Relaxed structures from a DFT study of Se on N's site at the perfect basal screw dislocation in GaN (P63mc)

They can include metastable forms and reference structures, such as a clean host or a free molecule. Learned potentials proposed many of the starting structures, and made any amorphous part.

The defect in the dipole's cell (Ga288N287Se, charge +1), relaxed in r2SCAN:
576
Lattice="16.6421 -15.5336 1.5917 16.5744 15.5336 -1.592 0 0 12.7345" pbc="T T T"
N 23.266 7.445 -0.689
Ga 10.369 8.084 -0.627
N 12.208 7.453 -0.474
Ga 21.428 8.093 -0.517
N 21.431 10.045 -0.496
Ga 12.214 10.667 -0.487
N 21.428 4.881 -0.407
Ga 12.221 5.505 -0.417
N 17.737 7.461 -0.409
Ga 15.898 8.094 -0.399
N 15.9 10.042 -0.402
Ga 17.737 10.679 -0.398
N 15.904 4.871 -0.314
Ga 17.74 5.514 -0.324
N 17.734 12.629 -0.322
Ga 15.897 13.261 -0.297
N 12.203 2.274 -0.18
Ga 21.404 2.933 -0.245
N 17.724 2.291 -0.134
Ga 15.891 2.926 -0.145
N 15.934 -0.289 0.144
Ga 17.762 0.356 0.121
N 21.449 -0.314 0.205
Ga 12.233 0.336 0.188
N 3.862 2.273 0.209
Ga 29.74 2.902 0.198
N 17.768 -2.892 0.322
Ga 15.942 -2.219 0.326
Ga 23.257 0.354 0.278
N 12.234 -2.914 0.397
Ga 21.477 -2.261 0.426
N 10.427 -0.318 0.379
N 25.998 2.246 0.352
Ga 12.177 -4.86 0.529
Ga 10.398 -2.259 0.537
N 23.307 -2.892 0.63
Ga 7.611 2.904 0.562
N 7.616 4.853 0.612
Ga 26.044 5.486 0.631
N 10.366 -5.505 0.665
Ga 23.334 -4.847 0.664
N 27.017 -5.499 0.94
Ga 6.692 -4.847 0.936
Ga 24.193 8.085 0.884
N 6.688 -2.893 0.964
Ga 24.215 2.904 1.032
N 24.216 4.852 0.982
Ga 9.446 5.492 0.965
N 9.435 7.443 0.952
Ga 27.024 -2.27 1.061
N 20.498 7.464 1.089
Ga 13.137 8.088 1.124
N 13.141 10.036 1.109
Ga 20.498 10.68 1.111
N 28.855 -2.92 1.205
Ga 4.851 -2.271 1.174
N 27.037 -0.326 1.216
N 9.393 2.25 1.244
N 13.148 4.867 1.199
Ga 20.5 5.518 1.186
N 14.977 7.457 1.193
Ga 18.659 8.098 1.176
N 18.661 10.047 1.185
Ga 14.977 10.675 1.191
Ga 6.643 0.352 1.318
N 18.664 4.88 1.274
Ga 14.983 5.509 1.265
N 14.976 12.624 1.279
Ga 18.657 13.265 1.277
N 4.838 -0.32 1.391
Ga 28.848 0.312 1.414
N 20.467 2.279 1.385
Ga 13.134 2.924 1.401
Ga 18.648 2.934 1.436
N 32.538 -0.323 1.458
Ga 1.149 0.323 1.482
N 14.966 2.283 1.463
N 14.998 -13.275 1.731
N 18.688 -0.311 1.732
Ga 14.995 0.343 1.716
Ga 20.513 0.347 1.748
Ga 18.682 -12.617 1.755
N 13.175 -0.316 1.788
N 28.809 2.258 1.779
Ga 4.796 2.925 1.84
N 18.7 -10.663 1.914
Ga 15.011 -10.042 1.929
N 15.004 -2.904 1.911
Ga 18.7 -2.259 1.913
Ga 26.983 2.903 1.945
N 13.177 -10.681 1.989
Ga 20.539 -10.024 2
N 15.003 -8.088 1.997
Ga 18.699 -7.439 2.009
N 18.703 -5.486 1.998
Ga 14.999 -4.853 2.047
N 20.534 -2.901 2.011
Ga 13.163 -2.26 1.959
N 24.296 -0.311 2.02
Ga 9.441 0.325 1.962
N 6.591 2.243 2.025
N 20.535 -8.073 2.095
Ga 13.16 -7.453 2.065
N 13.16 -5.498 2.084
Ga 20.549 -4.853 2.076
N 9.456 -8.095 2.236
N 9.456 -2.905 2.168
Ga 24.256 -2.254 2.233
N 26.992 4.848 2.18
Ga 6.667 5.489 2.192
Ga 24.243 -7.449 2.303
N 24.254 -5.495 2.273
Ga 9.446 -4.854 2.266
N 7.618 -5.494 2.51
Ga 26.09 -4.857 2.52
Ga 7.632 -2.253 2.546
N 23.262 7.443 2.495
N 26.075 -2.907 2.611
N 10.391 4.853 2.596
Ga 23.266 5.49 2.583
Ga 10.371 8.084 2.556
N 12.21 7.453 2.709
Ga 21.425 8.094 2.666
N 21.425 10.045 2.687
Ga 12.217 10.668 2.696
N 3.92 -2.902 2.765
Ga 29.78 -2.276 2.822
N 7.686 -0.31 2.758
Ga 26.054 0.317 2.817
N 23.196 2.242 2.751
Ga 10.378 2.912 2.833
N 21.426 4.879 2.776
Ga 12.221 5.505 2.767
N 17.738 7.463 2.776
Ga 15.898 8.095 2.785
N 15.9 10.043 2.782
Ga 17.738 10.681 2.786
Ga 21.402 2.93 2.937
N 15.906 4.872 2.871
Ga 17.74 5.516 2.86
N 17.735 12.631 2.862
Ga 15.896 13.263 2.886
N 2.079 -0.318 3.047
N 29.783 -0.327 2.989
Ga 3.901 0.338 3.031
N 12.204 2.267 3.001
N 17.724 2.281 3.047
Ga 15.893 2.927 3.039
Ga 31.607 0.314 3.065
N 17.758 -13.262 3.323
Ga 15.926 -12.627 3.333
N 15.928 -0.308 3.32
Ga 17.759 0.339 3.296
N 21.447 -0.318 3.387
Ga 12.236 0.326 3.365
N 3.862 2.274 3.392
Ga 29.74 2.904 3.379
N 15.94 -10.674 3.501
Ga 17.776 -10.03 3.511
N 17.767 -2.901 3.508
Ga 15.932 -2.252 3.482
Ga 23.255 0.352 3.459
N 25.997 2.246 3.534
N 21.466 -10.657 3.592
Ga 12.247 -10.04 3.604
N 17.773 -8.076 3.594
Ga 15.932 -7.455 3.585
N 15.946 -5.503 3.589
Ga 17.782 -4.852 3.583
N 12.239 -2.916 3.574
Ga 21.469 -2.268 3.603
N 10.428 -0.321 3.561
N 12.233 -8.087 3.661
Ga 21.47 -7.443 3.701
N 21.476 -5.49 3.68
Ga 12.222 -4.862 3.675
Ga 10.403 -2.263 3.716
Ga 7.611 2.904 3.744
Ga 10.389 -7.454 3.812
N 10.389 -5.5 3.838
Ga 23.318 -4.848 3.838
N 23.302 -2.893 3.812
N 7.617 4.853 3.792
Ga 26.043 5.486 3.81
N 23.304 -8.09 3.872
N 27.022 -5.499 4.121
Ga 6.683 -4.846 4.119
N 6.684 -2.892 4.147
Ga 9.447 5.492 4.147
N 9.436 7.443 4.134
Ga 24.191 8.084 4.065
Ga 27.026 -2.27 4.243
Ga 24.214 2.903 4.215
N 24.215 4.852 4.165
N 20.498 7.464 4.273
Ga 13.137 8.089 4.308
N 13.141 10.036 4.293
Ga 20.499 10.68 4.296
N 28.857 -2.919 4.388
Ga 4.848 -2.271 4.357
N 27.037 -0.326 4.399
N 9.393 2.25 4.427
N 13.148 4.865 4.382
Ga 14.982 5.509 4.449
Ga 20.499 5.517 4.37
N 14.976 7.456 4.377
Ga 18.659 8.098 4.361
N 18.661 10.047 4.37
Ga 14.978 10.675 4.376
Ga 6.642 0.352 4.501
N 18.663 4.878 4.457
N 14.976 12.624 4.463
Ga 18.657 13.265 4.462
N 4.837 -0.32 4.574
N 32.536 -0.32 4.641
Ga 28.848 0.31 4.595
N 14.968 2.28 4.644
N 20.468 2.278 4.568
Ga 13.134 2.921 4.582
Ga 18.647 2.931 4.616
Ga 1.15 0.318 4.663
N 14.999 -13.271 4.906
Ga 18.681 -12.617 4.935
N 18.687 -0.312 4.913
Ga 14.996 0.339 4.89
Ga 20.513 0.345 4.928
N 13.175 -0.316 4.972
N 28.806 2.255 4.959
Ga 4.798 2.923 5.022
N 18.7 -10.663 5.096
Ga 15.011 -10.042 5.1
Ga 14.999 -4.853 5.127
N 15.005 -2.902 5.084
Ga 13.162 -2.261 5.135
Ga 18.7 -2.259 5.087
Ga 9.44 0.324 5.143
Ga 26.98 2.903 5.127
N 13.178 -10.68 5.171
Ga 20.538 -10.024 5.181
N 15.003 -8.088 5.174
Ga 13.16 -7.452 5.242
Ga 18.699 -7.439 5.193
N 18.703 -5.486 5.185
N 20.533 -2.9 5.195
N 24.297 -0.311 5.202
N 6.592 2.243 5.207
N 20.535 -8.073 5.279
N 13.161 -5.497 5.256
Ga 20.549 -4.853 5.251
N 9.454 -2.905 5.346
N 9.455 -8.095 5.415
N 24.259 -5.495 5.444
Ga 9.44 -4.855 5.432
Ga 24.257 -2.254 5.412
N 26.988 4.848 5.362
Ga 6.671 5.487 5.374
Ga 24.245 -7.449 5.482
N 7.614 -5.495 5.687
Ga 26.094 -4.857 5.698
Ga 7.63 -2.253 5.728
N 23.265 7.444 5.68
Ga 10.37 8.084 5.739
N 26.076 -2.907 5.793
N 10.39 4.853 5.78
Ga 23.268 5.491 5.767
N 3.92 -2.901 5.95
N 7.685 -0.311 5.941
N 23.197 2.244 5.934
N 12.209 7.452 5.893
Ga 21.428 8.093 5.851
N 21.43 10.045 5.872
Ga 12.216 10.668 5.879
Ga 29.781 -2.275 6.006
Ga 26.055 0.317 6
Ga 10.377 2.913 6.016
N 21.428 4.88 5.96
Ga 12.221 5.504 5.95
Ga 17.74 5.513 6.043
N 17.737 7.461 5.959
Ga 15.898 8.094 5.968
N 15.9 10.042 5.966
Ga 17.737 10.68 5.971
N 17.734 12.631 6.046
Ga 21.403 2.931 6.119
N 15.904 4.87 6.054
Ga 15.896 13.263 6.07
N 2.078 -0.318 6.232
N 29.784 -0.325 6.173
Ga 3.904 0.333 6.215
N 12.204 2.27 6.183
N 17.725 2.287 6.23
Ga 15.892 2.924 6.222
Ga 31.608 0.315 6.25
N 17.76 -13.27 6.502
Ga 15.929 -12.641 6.507
N 15.931 -0.293 6.498
Ga 12.232 0.332 6.543
Ga 17.762 0.35 6.474
Ga 15.94 -2.226 6.639
N 21.449 -0.315 6.569
Ga 23.257 0.354 6.642
N 3.867 2.268 6.575
Ga 29.73 2.888 6.562
N 15.946 -10.692 6.667
Ga 17.777 -10.034 6.692
N 15.931 -5.494 6.707
N 17.768 -2.893 6.694
N 10.426 -0.319 6.744
N 25.998 2.246 6.718
N 21.47 -10.659 6.772
Ga 12.241 -10.043 6.782
N 12.229 -8.089 6.839
N 17.769 -8.074 6.783
Ga 15.927 -7.457 6.761
N 21.507 -5.495 6.84
Ga 12.171 -4.861 6.821
Ga 17.78 -4.841 6.761
N 12.233 -2.913 6.753
Ga 21.478 -2.263 6.779
Ga 21.48 -7.448 6.879
Ga 10.396 -2.26 6.895
Ga 7.611 2.903 6.928
Ga 10.383 -7.458 6.992
N 10.363 -5.505 7.009
Ga 23.339 -4.847 7.012
N 23.308 -2.893 6.993
N 7.616 4.853 6.978
Ga 26.045 5.487 6.995
N 23.311 -8.093 7.053
N 27.019 -5.499 7.305
Ga 6.691 -4.848 7.304
N 6.688 -2.893 7.331
N 24.218 4.854 7.349
Ga 9.446 5.492 7.331
N 9.435 7.444 7.317
Ga 24.196 8.085 7.25
Ga 27.024 -2.272 7.426
Ga 24.216 2.904 7.398
Ga 4.851 -2.273 7.542
N 20.499 7.463 7.457
Ga 13.136 8.088 7.492
Ga 18.66 8.097 7.544
N 13.14 10.036 7.477
Ga 20.5 10.679 7.48
N 28.856 -2.919 7.571
N 27.035 -0.328 7.583
N 9.393 2.25 7.611
N 13.148 4.863 7.566
N 18.664 4.877 7.642
Ga 14.982 5.508 7.632
Ga 20.5 5.517 7.553
N 14.976 7.456 7.56
N 18.662 10.047 7.553
Ga 14.977 10.674 7.559
N 14.976 12.624 7.646
Ga 18.658 13.264 7.645
Ga 6.643 0.35 7.684
N 4.839 -0.323 7.759
N 32.536 -0.319 7.825
Ga 1.149 0.321 7.849
Ga 28.846 0.305 7.782
N 14.969 2.275 7.83
N 20.471 2.283 7.752
Ga 13.135 2.92 7.766
Ga 18.647 2.93 7.802
N 15 -13.265 8.092
Ga 18.687 -12.634 8.112
Ga 14.834 -4.74 8.077
N 18.691 -0.292 8.092
Ga 14.999 0.332 8.08
Ga 20.52 0.354 8.112
N 28.804 2.248 8.147
N 14.984 -2.844 8.239
N 13.166 -0.297 8.155
Ga 4.797 2.92 8.207
N 18.714 -10.684 8.263
Ga 14.991 -10.108 8.25
N 14.98 -8.158 8.319
N 18.773 -5.489 8.333
Ga 13.133 -2.228 8.318
Ga 18.719 -2.226 8.252
Ga 9.441 0.325 8.327
Ga 26.981 2.903 8.312
N 13.158 -10.7 8.352
Ga 20.549 -10.028 8.362
Ga 13.155 -7.46 8.419
Ga 18.711 -7.452 8.375
N 13.106 -5.5 8.403
Ga 20.616 -4.85 8.407
N 20.545 -2.898 8.374
N 24.296 -0.311 8.386
N 6.592 2.241 8.392
N 20.546 -8.076 8.459
N 9.46 -2.905 8.532
N 26.992 4.849 8.546
N 9.461 -8.092 8.602
N 24.254 -5.494 8.632
Ga 9.455 -4.855 8.625
Ga 24.256 -2.254 8.597
Ga 6.669 5.487 8.559
Ga 24.244 -7.45 8.667
N 7.625 -5.493 8.874
Ga 26.091 -4.857 8.884
Ga 7.634 -2.255 8.912
N 23.266 7.445 8.863
Ga 10.37 8.083 8.924
N 26.075 -2.908 8.977
N 10.389 4.855 8.963
Ga 23.269 5.492 8.951
Ga 21.428 8.093 9.034
N 3.921 -2.902 9.134
N 7.687 -0.312 9.125
N 23.198 2.244 9.118
N 21.429 4.882 9.144
Ga 12.221 5.503 9.134
N 12.209 7.452 9.076
N 17.737 7.462 9.143
N 15.9 10.043 9.149
N 21.431 10.045 9.055
Ga 12.214 10.667 9.063
Ga 29.78 -2.276 9.19
Ga 26.054 0.317 9.184
Ga 10.375 2.915 9.2
N 15.905 4.87 9.238
Ga 17.74 5.514 9.227
Ga 15.898 8.094 9.152
Ga 17.738 10.68 9.154
N 17.735 12.631 9.229
Ga 21.405 2.934 9.304
Ga 15.895 13.261 9.254
N 2.079 -0.318 9.415
N 29.784 -0.327 9.359
Ga 3.905 0.331 9.399
Ga 31.608 0.313 9.435
N 12.202 2.276 9.37
N 17.723 2.279 9.416
Ga 15.892 2.925 9.406
N 17.76 -13.26 9.691
Ga 15.926 -12.635 9.701
N 15.929 -0.328 9.69
Ga 12.229 0.342 9.733
Ga 17.758 0.337 9.665
Ga 29.729 2.886 9.749
Ga 15.931 -2.277 9.85
N 21.447 -0.314 9.755
Ga 23.257 0.354 9.827
N 3.868 2.266 9.76
N 15.939 -10.662 9.869
Ga 17.823 -10.105 9.877
N 12.245 -2.908 9.942
N 17.816 -2.84 9.876
N 10.427 -0.321 9.929
N 25.998 2.246 9.902
N 21.467 -10.661 9.959
Ga 12.246 -10.044 9.97
N 17.823 -8.154 9.961
N 12.243 -8.084 10.027
Ga 15.931 -7.864 9.95
Se 15.94 -5.528 9.96
N 21.489 -5.487 10.048
Ga 12.227 -4.853 10.039
Ga 18.121 -4.728 9.954
Ga 21.476 -2.262 9.97
Ga 21.478 -7.445 10.069
Ga 10.4 -2.262 10.083
Ga 7.61 2.903 10.112
N 23.31 -8.091 10.238
Ga 10.392 -7.451 10.179
N 10.397 -5.497 10.202
Ga 23.333 -4.847 10.204
N 23.306 -2.892 10.179
N 7.615 4.852 10.162
Ga 26.046 5.487 10.179
Ga 24.196 8.086 10.433
N 27.017 -5.499 10.49
Ga 6.692 -4.848 10.487
N 6.689 -2.893 10.515
N 24.218 4.854 10.532
Ga 9.446 5.493 10.515
N 9.435 7.444 10.502
Ga 27.024 -2.271 10.611
Ga 24.216 2.905 10.583
N 20.499 7.464 10.64
Ga 4.851 -2.273 10.726
Ga 20.5 5.517 10.737
N 14.976 7.457 10.743
Ga 13.136 8.088 10.675
Ga 18.66 8.097 10.727
N 13.139 10.035 10.66
N 18.662 10.046 10.736
Ga 14.976 10.674 10.743
Ga 20.501 10.679 10.663
N 28.855 -2.92 10.755
N 27.036 -0.328 10.766
N 9.393 2.25 10.795
N 13.148 4.865 10.75
N 18.663 4.877 10.824
Ga 14.982 5.509 10.816
N 14.975 12.623 10.83
Ga 18.658 13.263 10.83
N 4.839 -0.323 10.944
Ga 6.643 0.349 10.869
N 20.471 2.285 10.935
N 32.535 -0.322 11.01
Ga 1.15 0.314 11.036
Ga 28.846 0.306 10.968
N 14.969 2.275 11.011
Ga 13.136 2.921 10.952
Ga 18.647 2.93 10.984
N 15 -13.266 11.279
Ga 18.688 -12.638 11.314
N 13.167 -0.296 11.339
N 18.692 -0.287 11.291
Ga 15 0.332 11.262
Ga 20.521 0.357 11.299
N 28.806 2.251 11.335
Ga 4.798 2.922 11.393
N 13.155 -10.702 11.542
N 18.714 -10.689 11.482
Ga 14.988 -10.115 11.515
N 14.983 -2.848 11.497
Ga 13.135 -2.226 11.513
Ga 18.718 -2.217 11.486
Ga 9.441 0.325 11.512
Ga 26.981 2.902 11.497
Ga 20.547 -10.03 11.554
N 14.982 -8.162 11.587
N 20.546 -8.078 11.647
Ga 13.156 -7.464 11.622
Ga 18.713 -7.452 11.562
N 18.773 -5.489 11.587
N 20.543 -2.896 11.566
N 24.295 -0.311 11.571
N 6.593 2.241 11.577
N 13.1 -5.502 11.668
Ga 20.611 -4.849 11.655
N 9.46 -2.905 11.717
N 26.988 4.847 11.733
Ga 6.67 5.487 11.745
N 9.462 -8.092 11.783
N 24.252 -5.493 11.821
Ga 9.457 -4.855 11.807
Ga 14.834 -4.73 11.836
Ga 24.256 -2.254 11.782
Ga 24.243 -7.449 11.853
N 7.625 -5.493 12.056
Ga 26.09 -4.857 12.069
Ga 7.634 -2.255 12.096
N 10.389 4.854 12.147
Ga 23.269 5.491 12.134
N 26.075 -2.907 12.162
N 3.921 -2.903 12.317
N 7.687 -0.312 12.309
N 23.197 2.244 12.302
Ga 29.779 -2.278 12.374
Ga 26.054 0.316 12.368
Ga 10.376 2.914 12.384
N 29.783 -0.33 12.543
N 2.079 -0.321 12.602
Ga 3.902 0.336 12.583
Ga 31.606 0.31 12.621
N 17.761 -13.275 12.88
Ga 15.931 -12.647 12.894
N 15.948 -10.698 13.072
N 21.47 -10.66 13.147
Ga 17.777 -10.036 13.064
N 17.769 -8.074 13.138
Ga 15.926 -7.457 13.144
Ga 17.78 -4.841 13.139
Ga 12.24 -10.044 13.162
N 12.23 -8.09 13.217
N 15.93 -5.494 13.204
Ga 21.478 -7.448 13.258
N 21.501 -5.494 13.252
N 23.31 -8.093 13.424
Ga 10.385 -7.458 13.367
